Relaxed structures from a DFT study of the reaction SiH2Cl2(g) → SiHCl2* + H* (dissociative adsorption) at the two atoms of the upper terrace's last dimer (bare Si and bare Si) on clean Si(001)-2×1 with rebonded SB steps

They can include metastable forms and reference structures, such as a clean host or a free molecule. Learned potentials proposed many of the starting structures, and made any amorphous part.

A slab (Cl2H66Si205), relaxed in r2SCAN+rVV10 with the first 128 atoms held:
273
Lattice="15.3748 0 0 0 30.7495 0 0 0 25" pbc="T T F"
H 1.922 0.789 6
H 5.766 0.789 6
H 9.609 0.789 6
H 13.453 0.789 6
H 1.922 3.055 6
H 5.766 3.055 6
H 9.609 3.055 6
H 13.453 3.055 6
H 1.922 4.633 6
H 5.766 4.633 6
H 9.609 4.633 6
H 13.453 4.633 6
H 1.922 6.899 6
H 5.766 6.899 6
H 9.609 6.899 6
H 13.453 6.899 6
H 1.922 8.476 6
H 5.766 8.476 6
H 9.609 8.476 6
H 13.453 8.476 6
H 1.922 10.742 6
H 5.766 10.742 6
H 9.609 10.742 6
H 13.453 10.742 6
H 1.922 12.32 6
H 5.766 12.32 6
H 9.609 12.32 6
H 13.453 12.32 6
H 1.922 14.586 6
H 5.766 14.586 6
H 9.609 14.586 6
H 13.453 14.586 6
H 1.922 16.164 6
H 5.766 16.164 6
H 9.609 16.164 6
H 13.453 16.164 6
H 1.922 18.43 6
H 5.766 18.43 6
H 9.609 18.43 6
H 13.453 18.43 6
H 1.922 20.007 6
H 5.766 20.007 6
H 9.609 20.007 6
H 13.453 20.007 6
H 1.922 22.273 6
H 5.766 22.273 6
H 9.609 22.273 6
H 13.453 22.273 6
H 1.922 23.851 6
H 5.766 23.851 6
H 9.609 23.851 6
H 13.453 23.851 6
H 1.922 26.117 6
H 5.766 26.117 6
H 9.609 26.117 6
H 13.453 26.117 6
H 1.922 27.695 6
H 5.766 27.695 6
H 9.609 27.695 6
H 13.453 27.695 6
H 1.922 29.961 6
H 5.766 29.961 6
H 9.609 29.961 6
H 13.453 29.961 6
Si 1.922 1.922 6.968
Si 5.766 1.922 6.968
Si 9.609 1.922 6.968
Si 13.453 1.922 6.968
Si 1.922 5.766 6.968
Si 5.766 5.766 6.968
Si 9.609 5.766 6.968
Si 13.453 5.766 6.968
Si 1.922 9.609 6.968
Si 5.766 9.609 6.968
Si 9.609 9.609 6.968
Si 13.453 9.609 6.968
Si 1.922 13.453 6.968
Si 5.766 13.453 6.968
Si 9.609 13.453 6.968
Si 13.453 13.453 6.968
Si 1.922 17.297 6.968
Si 5.766 17.297 6.968
Si 9.609 17.297 6.968
Si 13.453 17.297 6.968
Si 1.922 21.14 6.968
Si 5.766 21.14 6.968
Si 9.609 21.14 6.968
Si 13.453 21.14 6.968
Si 1.922 24.984 6.968
Si 5.766 24.984 6.968
Si 9.609 24.984 6.968
Si 13.453 24.984 6.968
Si 1.922 28.828 6.968
Si 5.766 28.828 6.968
Si 9.609 28.828 6.968
Si 13.453 28.828 6.968
Si 0 1.922 8.327
Si 3.844 1.922 8.327
Si 7.687 1.922 8.327
Si 11.531 1.922 8.327
Si 0 5.766 8.327
Si 3.844 5.766 8.327
Si 7.687 5.766 8.327
Si 11.531 5.766 8.327
Si 0 9.609 8.327
Si 3.844 9.609 8.327
Si 7.687 9.609 8.327
Si 11.531 9.609 8.327
Si 0 13.453 8.327
Si 3.844 13.453 8.327
Si 7.687 13.453 8.327
Si 11.531 13.453 8.327
Si 0 17.297 8.327
Si 3.844 17.297 8.327
Si 7.687 17.297 8.327
Si 11.531 17.297 8.327
Si 0 21.14 8.327
Si 3.844 21.14 8.327
Si 7.687 21.14 8.327
Si 11.531 21.14 8.327
Si 0 24.984 8.327
Si 3.844 24.984 8.327
Si 7.687 24.984 8.327
Si 11.531 24.984 8.327
Si 0 28.828 8.327
Si 3.844 28.828 8.327
Si 7.687 28.828 8.327
Si 11.531 28.828 8.327
Si -0.001 3.834 9.615
Si 7.686 3.834 9.616
Si 3.842 3.854 9.615
Si 11.529 3.853 9.614
Si 0.011 11.529 9.622
Si 3.887 11.516 9.616
Si 7.697 11.53 9.615
Si 11.578 11.515 9.616
Si 0.013 26.908 9.618
Si 3.891 26.923 9.619
Si 7.7 26.908 9.618
Si 11.578 26.923 9.619
Si 3.854 15.376 9.675
Si 7.653 15.374 9.671
Si 11.539 15.375 9.674
Si 15.34 15.374 9.67
Si 3.874 19.218 9.717
Si 7.655 19.218 9.711
Si 11.56 19.218 9.716
Si 15.342 19.218 9.709
Si 3.853 23.06 9.675
Si 7.653 23.063 9.673
Si 11.539 23.061 9.673
Si 15.34 23.063 9.671
Si 3.841 7.709 9.783
Si 7.685 7.704 9.796
Si 11.528 7.709 9.782
Si 15.372 7.706 9.797
Si 3.84 30.736 9.792
Si 7.685 30.724 9.782
Si 11.527 30.736 9.792
Si 15.372 30.724 9.782
Si 1.921 3.844 10.938
Si 5.763 3.846 10.939
Si 9.609 3.844 10.938
Si 13.451 3.844 10.937
Si 1.954 11.491 10.89
Si 9.642 11.481 10.876
Si 1.955 26.945 10.886
Si 9.642 26.946 10.887
Si 5.796 11.565 10.962
Si 13.487 11.565 10.975
Si 1.905 15.357 10.962
Si 9.592 15.351 10.964
Si 1.915 19.219 11.01
Si 9.603 19.215 11.013
Si 1.906 23.08 10.964
Si 9.593 23.08 10.965
Si 5.803 26.868 10.973
Si 13.491 26.869 10.97
Si 5.75 15.407 11.082
Si 13.436 15.407 11.077
Si 5.748 23.026 11.082
Si 13.435 23.028 11.078
Si 1.924 7.739 11.231
Si 9.61 7.735 11.229
Si 5.757 7.751 11.229
Si 13.443 7.754 11.23
Si 5.767 19.217 11.187
Si 13.455 19.217 11.183
Si 1.91 30.702 11.226
Si 5.768 30.688 11.225
Si 9.598 30.701 11.227
Si 13.455 30.688 11.225
Si 1.925 13.389 12.204
Si 9.614 13.374 12.194
Si 1.924 25.05 12.203
Si 9.614 25.05 12.204
Si 1.899 17.267 12.311
Si 9.587 17.262 12.315
Si 1.9 21.17 12.313
Si 9.589 21.168 12.314
Si 5.739 13.444 12.356
Si 13.419 13.45 12.357
Si 5.733 24.985 12.36
Si 13.42 24.986 12.355
Si 1.81 2.009 12.455
Si 5.865 2.002 12.452
Si 9.5 2.008 12.454
Si 13.554 2.002 12.451
Si 2.027 5.679 12.456
Si 5.658 5.685 12.456
Si 9.714 5.676 12.455
Si 13.345 5.686 12.452
Si 2.011 9.796 12.547
Si 5.65 9.82 12.54
Si 9.708 9.799 12.523
Si 1.998 28.645 12.536
Si 9.687 28.646 12.539
Si 13.333 9.813 12.566
Si 5.775 17.253 12.562
Si 13.461 17.252 12.555
Si 5.773 21.181 12.562
Si 13.462 21.182 12.554
Si 5.662 28.629 12.554
Si 13.348 28.629 12.553
Si 3.839 2.897 13.191
Si 11.529 2.897 13.19
Si 7.684 4.792 13.199
Si 15.371 4.787 13.186
Si 15.367 10.696 13.347
Si 7.681 27.734 13.348
Si 15.367 27.734 13.348
Si 7.687 10.673 13.382
Si 3.804 12.933 13.612
Si 11.487 12.925 13.61
Si 0.034 13.154 13.57
Si 7.733 13.163 13.573
Si 0.034 25.279 13.57
Si 7.725 25.279 13.572
Si 3.799 25.504 13.615
Si 11.49 25.507 13.613
Si 0.103 17.096 13.833
Si 3.74 17.124 13.798
Si 7.793 17.097 13.841
Si 11.431 17.116 13.796
Si 0.102 21.337 13.834
Si 3.739 21.311 13.801
Si 7.794 21.332 13.839
Si 11.433 21.31 13.795
Si 7.681 2.557 13.898
Si 15.368 2.558 13.903
Si 3.843 5.127 13.902
Si 11.532 5.127 13.899
Si 3.821 10.449 14.003
Si 11.489 10.44 14.018
Si 3.812 27.995 13.982
Si 11.501 27.999 13.987
Si 2.871 14.942 14.402
Si 10.557 14.936 14.406
Si 2.866 23.493 14.405
Si 10.568 23.492 14.407
Si 2.898 19.217 14.543
Si 10.605 19.213 14.543
Si 0.676 19.217 14.803
Si 8.383 19.215 14.806
Si 0.647 15.017 15.024
Si 8.338 15.019 15.036
Si 0.643 23.416 15.024
Si 8.345 23.415 15.018
H 7.74 9.938 15.216
Cl 9.33 7.588 15.736
Cl 6.008 7.697 15.731
Si 7.704 8.725 16.151
H 7.714 9.175 17.552

A slab (Cl2H66Si205), relaxed in r2SCAN+rVV10 with the first 128 atoms held:
273
Lattice="15.3748 0 0 0 30.7495 0 0 0 25" pbc="T T F"
H 1.922 0.789 6
H 5.766 0.789 6
H 9.609 0.789 6
H 13.453 0.789 6
H 1.922 3.055 6
H 5.766 3.055 6
H 9.609 3.055 6
H 13.453 3.055 6
H 1.922 4.633 6
H 5.766 4.633 6
H 9.609 4.633 6
H 13.453 4.633 6
H 1.922 6.899 6
H 5.766 6.899 6
H 9.609 6.899 6
H 13.453 6.899 6
H 1.922 8.476 6
H 5.766 8.476 6
H 9.609 8.476 6
H 13.453 8.476 6
H 1.922 10.742 6
H 5.766 10.742 6
H 9.609 10.742 6
H 13.453 10.742 6
H 1.922 12.32 6
H 5.766 12.32 6
H 9.609 12.32 6
H 13.453 12.32 6
H 1.922 14.586 6
H 5.766 14.586 6
H 9.609 14.586 6
H 13.453 14.586 6
H 1.922 16.164 6
H 5.766 16.164 6
H 9.609 16.164 6
H 13.453 16.164 6
H 1.922 18.43 6
H 5.766 18.43 6
H 9.609 18.43 6
H 13.453 18.43 6
H 1.922 20.007 6
H 5.766 20.007 6
H 9.609 20.007 6
H 13.453 20.007 6
H 1.922 22.273 6
H 5.766 22.273 6
H 9.609 22.273 6
H 13.453 22.273 6
H 1.922 23.851 6
H 5.766 23.851 6
H 9.609 23.851 6
H 13.453 23.851 6
H 1.922 26.117 6
H 5.766 26.117 6
H 9.609 26.117 6
H 13.453 26.117 6
H 1.922 27.695 6
H 5.766 27.695 6
H 9.609 27.695 6
H 13.453 27.695 6
H 1.922 29.961 6
H 5.766 29.961 6
H 9.609 29.961 6
H 13.453 29.961 6
Si 1.922 1.922 6.968
Si 5.766 1.922 6.968
Si 9.609 1.922 6.968
Si 13.453 1.922 6.968
Si 1.922 5.766 6.968
Si 5.766 5.766 6.968
Si 9.609 5.766 6.968
Si 13.453 5.766 6.968
Si 1.922 9.609 6.968
Si 5.766 9.609 6.968
Si 9.609 9.609 6.968
Si 13.453 9.609 6.968
Si 1.922 13.453 6.968
Si 5.766 13.453 6.968
Si 9.609 13.453 6.968
Si 13.453 13.453 6.968
Si 1.922 17.297 6.968
Si 5.766 17.297 6.968
Si 9.609 17.297 6.968
Si 13.453 17.297 6.968
Si 1.922 21.14 6.968
Si 5.766 21.14 6.968
Si 9.609 21.14 6.968
Si 13.453 21.14 6.968
Si 1.922 24.984 6.968
Si 5.766 24.984 6.968
Si 9.609 24.984 6.968
Si 13.453 24.984 6.968
Si 1.922 28.828 6.968
Si 5.766 28.828 6.968
Si 9.609 28.828 6.968
Si 13.453 28.828 6.968
Si 0 1.922 8.327
Si 3.844 1.922 8.327
Si 7.687 1.922 8.327
Si 11.531 1.922 8.327
Si 0 5.766 8.327
Si 3.844 5.766 8.327
Si 7.687 5.766 8.327
Si 11.531 5.766 8.327
Si 0 9.609 8.327
Si 3.844 9.609 8.327
Si 7.687 9.609 8.327
Si 11.531 9.609 8.327
Si 0 13.453 8.327
Si 3.844 13.453 8.327
Si 7.687 13.453 8.327
Si 11.531 13.453 8.327
Si 0 17.297 8.327
Si 3.844 17.297 8.327
Si 7.687 17.297 8.327
Si 11.531 17.297 8.327
Si 0 21.14 8.327
Si 3.844 21.14 8.327
Si 7.687 21.14 8.327
Si 11.531 21.14 8.327
Si 0 24.984 8.327
Si 3.844 24.984 8.327
Si 7.687 24.984 8.327
Si 11.531 24.984 8.327
Si 0 28.828 8.327
Si 3.844 28.828 8.327
Si 7.687 28.828 8.327
Si 11.531 28.828 8.327
Si -0.001 3.834 9.617
Si 7.686 3.834 9.616
Si 3.843 3.854 9.614
Si 11.529 3.854 9.615
Si 0.01 11.529 9.624
Si 3.884 11.516 9.613
Si 7.697 11.53 9.612
Si 11.578 11.514 9.617
Si 0.012 26.907 9.618
Si 3.89 26.923 9.619
Si 7.7 26.908 9.617
Si 11.577 26.923 9.618
Si 3.853 15.375 9.673
Si 7.653 15.373 9.671
Si 11.542 15.376 9.674
Si 15.341 15.373 9.674
Si 3.874 19.218 9.716
Si 7.655 19.218 9.709
Si 11.561 19.218 9.717
Si 15.342 19.218 9.712
Si 3.852 23.061 9.673
Si 7.653 23.063 9.671
Si 11.54 23.06 9.675
Si 15.34 23.062 9.673
Si 3.841 7.71 9.78
Si 7.686 7.705 9.794
Si 11.529 7.709 9.781
Si 15.372 7.706 9.796
Si 3.84 30.737 9.794
Si 7.685 30.725 9.784
Si 11.527 30.737 9.793
Si 15.372 30.725 9.784
Si 1.923 3.846 10.939
Si 5.763 3.846 10.939
Si 9.608 3.844 10.939
Si 13.451 3.844 10.94
Si 1.955 11.488 10.892
Si 9.64 11.481 10.876
Si 1.953 26.946 10.887
Si 9.641 26.945 10.885
Si 5.792 11.569 10.951
Si 13.485 11.565 10.978
Si 1.908 15.351 10.966
Si 9.594 15.354 10.961
Si 1.916 19.215 11.012
Si 9.603 19.215 11.011
Si 1.906 23.079 10.965
Si 9.593 23.078 10.965
Si 5.803 26.868 10.97
Si 13.489 26.864 10.971
Si 5.748 15.403 11.077
Si 13.436 15.406 11.083
Si 5.748 23.027 11.077
Si 13.435 23.024 11.082
Si 1.924 7.738 11.228
Si 9.611 7.736 11.227
Si 5.759 7.754 11.223
Si 13.443 7.753 11.23
Si 5.768 19.216 11.183
Si 13.454 19.215 11.188
Si 1.911 30.703 11.23
Si 5.767 30.689 11.228
Si 9.598 30.702 11.229
Si 13.455 30.687 11.227
Si 1.932 13.383 12.212
Si 9.612 13.378 12.189
Si 1.927 25.049 12.203
Si 9.612 25.049 12.202
Si 1.903 17.262 12.314
Si 9.586 17.263 12.313
Si 1.903 21.168 12.314
Si 9.587 21.167 12.313
Si 5.735 13.441 12.352
Si 13.415 13.448 12.365
Si 5.734 24.986 12.356
Si 13.42 24.983 12.36
Si 1.817 2.013 12.459
Si 5.864 2.007 12.456
Si 9.5 2.01 12.459
Si 13.552 2.003 12.455
Si 2.03 5.682 12.455
Si 5.656 5.691 12.452
Si 9.717 5.68 12.456
Si 13.342 5.688 12.454
Si 2.018 9.79 12.547
Si 5.65 9.828 12.526
Si 9.712 9.799 12.524
Si 2 28.644 12.539
Si 9.685 28.643 12.537
Si 13.335 9.81 12.567
Si 5.777 17.249 12.554
Si 13.459 17.251 12.564
Si 5.776 21.181 12.554
Si 13.46 21.179 12.563
Si 5.661 28.627 12.553
Si 13.348 28.624 12.552
Si 3.842 2.912 13.197
Si 11.528 2.903 13.194
Si 7.684 4.791 13.184
Si 15.372 4.796 13.185
Si 15.371 10.689 13.348
Si 7.68 27.731 13.348
Si 15.368 27.732 13.348
Si 7.689 10.686 13.375
Si 3.812 12.912 13.622
Si 11.478 12.921 13.615
Si 0.035 13.148 13.571
Si 7.731 13.166 13.563
Si 0.038 25.277 13.571
Si 7.723 25.276 13.571
Si 3.803 25.506 13.613
Si 11.485 25.5 13.615
Si 0.108 17.096 13.838
Si 3.749 17.114 13.795
Si 7.79 17.089 13.836
Si 11.424 17.115 13.802
Si 0.108 21.33 13.838
Si 3.747 21.31 13.796
Si 7.79 21.337 13.834
Si 11.426 21.308 13.802
Si 7.681 2.565 13.901
Si 15.37 2.569 13.895
Si 3.845 5.145 13.911
Si 11.531 5.133 13.908
Si 3.829 10.419 14.014
Si 11.49 10.432 14.021
Si 3.813 27.997 13.988
Si 11.499 27.991 13.982
Si 2.884 14.929 14.403
Si 10.537 14.933 14.405
Si 2.881 23.491 14.406
Si 10.547 23.489 14.403
Si 2.924 19.211 14.542
Si 10.583 19.212 14.539
Si 0.702 19.213 14.803
Si 8.361 19.214 14.798
Si 0.66 15.012 15.018
Si 8.319 15.014 15.048
Si 0.658 23.413 15.018
Si 8.326 23.415 15.032
H 7.711 10.059 15.146
H 6.107 8.88 16.584
Si 7.096 9.966 16.553
Cl 6.254 11.766 16.923
Cl 8.645 9.579 17.793

A slab (Cl2H66Si205), relaxed in r2SCAN+rVV10 with the first 128 atoms held:
273
Lattice="15.3748 0 0 0 30.7495 0 0 0 25" pbc="T T F"
H 1.922 0.789 6
H 5.766 0.789 6
H 9.609 0.789 6
H 13.453 0.789 6
H 1.922 3.055 6
H 5.766 3.055 6
H 9.609 3.055 6
H 13.453 3.055 6
H 1.922 4.633 6
H 5.766 4.633 6
H 9.609 4.633 6
H 13.453 4.633 6
H 1.922 6.899 6
H 5.766 6.899 6
H 9.609 6.899 6
H 13.453 6.899 6
H 1.922 8.476 6
H 5.766 8.476 6
H 9.609 8.476 6
H 13.453 8.476 6
H 1.922 10.742 6
H 5.766 10.742 6
H 9.609 10.742 6
H 13.453 10.742 6
H 1.922 12.32 6
H 5.766 12.32 6
H 9.609 12.32 6
H 13.453 12.32 6
H 1.922 14.586 6
H 5.766 14.586 6
H 9.609 14.586 6
H 13.453 14.586 6
H 1.922 16.164 6
H 5.766 16.164 6
H 9.609 16.164 6
H 13.453 16.164 6
H 1.922 18.43 6
H 5.766 18.43 6
H 9.609 18.43 6
H 13.453 18.43 6
H 1.922 20.007 6
H 5.766 20.007 6
H 9.609 20.007 6
H 13.453 20.007 6
H 1.922 22.273 6
H 5.766 22.273 6
H 9.609 22.273 6
H 13.453 22.273 6
H 1.922 23.851 6
H 5.766 23.851 6
H 9.609 23.851 6
H 13.453 23.851 6
H 1.922 26.117 6
H 5.766 26.117 6
H 9.609 26.117 6
H 13.453 26.117 6
H 1.922 27.695 6
H 5.766 27.695 6
H 9.609 27.695 6
H 13.453 27.695 6
H 1.922 29.961 6
H 5.766 29.961 6
H 9.609 29.961 6
H 13.453 29.961 6
Si 1.922 1.922 6.968
Si 5.766 1.922 6.968
Si 9.609 1.922 6.968
Si 13.453 1.922 6.968
Si 1.922 5.766 6.968
Si 5.766 5.766 6.968
Si 9.609 5.766 6.968
Si 13.453 5.766 6.968
Si 1.922 9.609 6.968
Si 5.766 9.609 6.968
Si 9.609 9.609 6.968
Si 13.453 9.609 6.968
Si 1.922 13.453 6.968
Si 5.766 13.453 6.968
Si 9.609 13.453 6.968
Si 13.453 13.453 6.968
Si 1.922 17.297 6.968
Si 5.766 17.297 6.968
Si 9.609 17.297 6.968
Si 13.453 17.297 6.968
Si 1.922 21.14 6.968
Si 5.766 21.14 6.968
Si 9.609 21.14 6.968
Si 13.453 21.14 6.968
Si 1.922 24.984 6.968
Si 5.766 24.984 6.968
Si 9.609 24.984 6.968
Si 13.453 24.984 6.968
Si 1.922 28.828 6.968
Si 5.766 28.828 6.968
Si 9.609 28.828 6.968
Si 13.453 28.828 6.968
Si 0 1.922 8.327
Si 3.844 1.922 8.327
Si 7.687 1.922 8.327
Si 11.531 1.922 8.327
Si 0 5.766 8.327
Si 3.844 5.766 8.327
Si 7.687 5.766 8.327
Si 11.531 5.766 8.327
Si 0 9.609 8.327
Si 3.844 9.609 8.327
Si 7.687 9.609 8.327
Si 11.531 9.609 8.327
Si 0 13.453 8.327
Si 3.844 13.453 8.327
Si 7.687 13.453 8.327
Si 11.531 13.453 8.327
Si 0 17.297 8.327
Si 3.844 17.297 8.327
Si 7.687 17.297 8.327
Si 11.531 17.297 8.327
Si 0 21.14 8.327
Si 3.844 21.14 8.327
Si 7.687 21.14 8.327
Si 11.531 21.14 8.327
Si 0 24.984 8.327
Si 3.844 24.984 8.327
Si 7.687 24.984 8.327
Si 11.531 24.984 8.327
Si 0 28.828 8.327
Si 3.844 28.828 8.327
Si 7.687 28.828 8.327
Si 11.531 28.828 8.327
Si -0.001 3.834 9.615
Si 7.686 3.834 9.616
Si 3.842 3.854 9.615
Si 11.53 3.854 9.615
Si 0.012 11.529 9.624
Si 3.886 11.516 9.615
Si 7.697 11.531 9.613
Si 11.581 11.516 9.614
Si 0.012 26.908 9.618
Si 3.89 26.923 9.618
Si 7.7 26.907 9.618
Si 11.577 26.923 9.619
Si 3.854 15.375 9.675
Si 7.652 15.373 9.672
Si 11.541 15.375 9.673
Si 15.341 15.373 9.672
Si 3.874 19.218 9.716
Si 7.655 19.218 9.711
Si 11.561 19.218 9.716
Si 15.343 19.218 9.709
Si 3.852 23.06 9.674
Si 7.653 23.063 9.673
Si 11.539 23.06 9.673
Si 15.34 23.063 9.671
Si 3.84 7.71 9.783
Si 7.685 7.705 9.795
Si 11.528 7.709 9.782
Si 15.371 7.706 9.798
Si 3.84 30.736 9.793
Si 7.684 30.724 9.783
Si 11.527 30.736 9.792
Si 15.372 30.724 9.783
Si 1.92 3.844 10.939
Si 5.763 3.845 10.939
Si 9.609 3.845 10.939
Si 13.452 3.844 10.939
Si 1.956 11.488 10.893
Si 9.644 11.481 10.869
Si 1.954 26.946 10.887
Si 9.641 26.945 10.887
Si 5.794 11.564 10.958
Si 13.487 11.563 10.976
Si 1.906 15.353 10.965
Si 9.593 15.352 10.962
Si 1.916 19.216 11.011
Si 9.604 19.216 11.011
Si 1.906 23.079 10.964
Si 9.594 23.079 10.965
Si 5.802 26.865 10.971
Si 13.49 26.869 10.971
Si 5.749 15.403 11.083
Si 13.436 15.404 11.079
Si 5.747 23.025 11.082
Si 13.435 23.027 11.078
Si 1.923 7.739 11.231
Si 9.61 7.739 11.227
Si 5.757 7.755 11.228
Si 13.442 7.754 11.232
Si 5.767 19.216 11.187
Si 13.456 19.215 11.184
Si 1.91 30.702 11.228
Si 5.767 30.686 11.226
Si 9.598 30.701 11.227
Si 13.455 30.688 11.226
Si 1.928 13.385 12.211
Si 9.611 13.373 12.189
Si 1.924 25.05 12.203
Si 9.615 25.049 12.204
Si 1.901 17.263 12.312
Si 9.587 17.263 12.312
Si 1.9 21.168 12.313
Si 9.59 21.167 12.314
Si 5.737 13.439 12.357
Si 13.418 13.446 12.361
Si 5.732 24.983 12.36
Si 13.42 24.986 12.356
Si 1.811 2.01 12.456
Si 5.863 2.002 12.454
Si 9.502 2.009 12.456
Si 13.554 2.003 12.453
Si 2.027 5.679 12.457
Si 5.655 5.689 12.454
Si 9.716 5.682 12.457
Si 13.343 5.686 12.455
Si 5.647 9.828 12.537
Si 9.711 9.808 12.514
Si 1.998 28.645 12.538
Si 9.687 28.644 12.539
Si 2.016 9.793 12.55
Si 13.329 9.813 12.569
Si 13.462 17.249 12.555
Si 5.775 17.251 12.56
Si 5.772 21.179 12.562
Si 13.463 21.18 12.555
Si 5.66 28.625 12.552
Si 13.348 28.628 12.554
Si 3.839 2.902 13.192
Si 11.529 2.901 13.192
Si 7.683 4.793 13.184
Si 15.37 4.786 13.187
Si 15.368 10.692 13.347
Si 7.681 27.733 13.347
Si 15.367 27.733 13.348
Si 7.688 10.665 13.395
Si 3.807 12.917 13.621
Si 11.482 12.914 13.611
Si 0.034 13.149 13.573
Si 7.733 13.163 13.569
Si 0.034 25.277 13.57
Si 7.725 25.277 13.571
Si 3.798 25.503 13.615
Si 11.49 25.506 13.614
Si 0.104 17.092 13.835
Si 3.741 17.119 13.799
Si 7.794 17.093 13.838
Si 11.431 17.111 13.793
Si 0.103 21.335 13.834
Si 3.739 21.309 13.801
Si 7.794 21.331 13.838
Si 11.434 21.309 13.797
Si 7.681 2.565 13.892
Si 15.368 2.557 13.903
Si 3.843 5.131 13.905
Si 11.531 5.13 13.906
Si 3.824 10.429 14.02
Si 11.484 10.426 14.029
Si 3.812 27.994 13.985
Si 11.501 27.999 13.99
Si 2.876 14.932 14.402
Si 10.546 14.928 14.395
Si 2.865 23.491 14.405
Si 10.571 23.491 14.408
Si 2.898 19.213 14.541
Si 10.607 19.21 14.54
Si 0.676 19.214 14.803
Si 8.385 19.212 14.799
Si 0.651 15.012 15.025
Si 0.642 23.415 15.026
Si 8.347 23.413 15.016
Si 8.328 15.019 15.051
Cl 7.749 9.606 15.811
H 8.948 12.143 16.458
Cl 6.088 12.267 16.947
Si 7.872 11.312 17.019
H 8.121 10.8 18.375
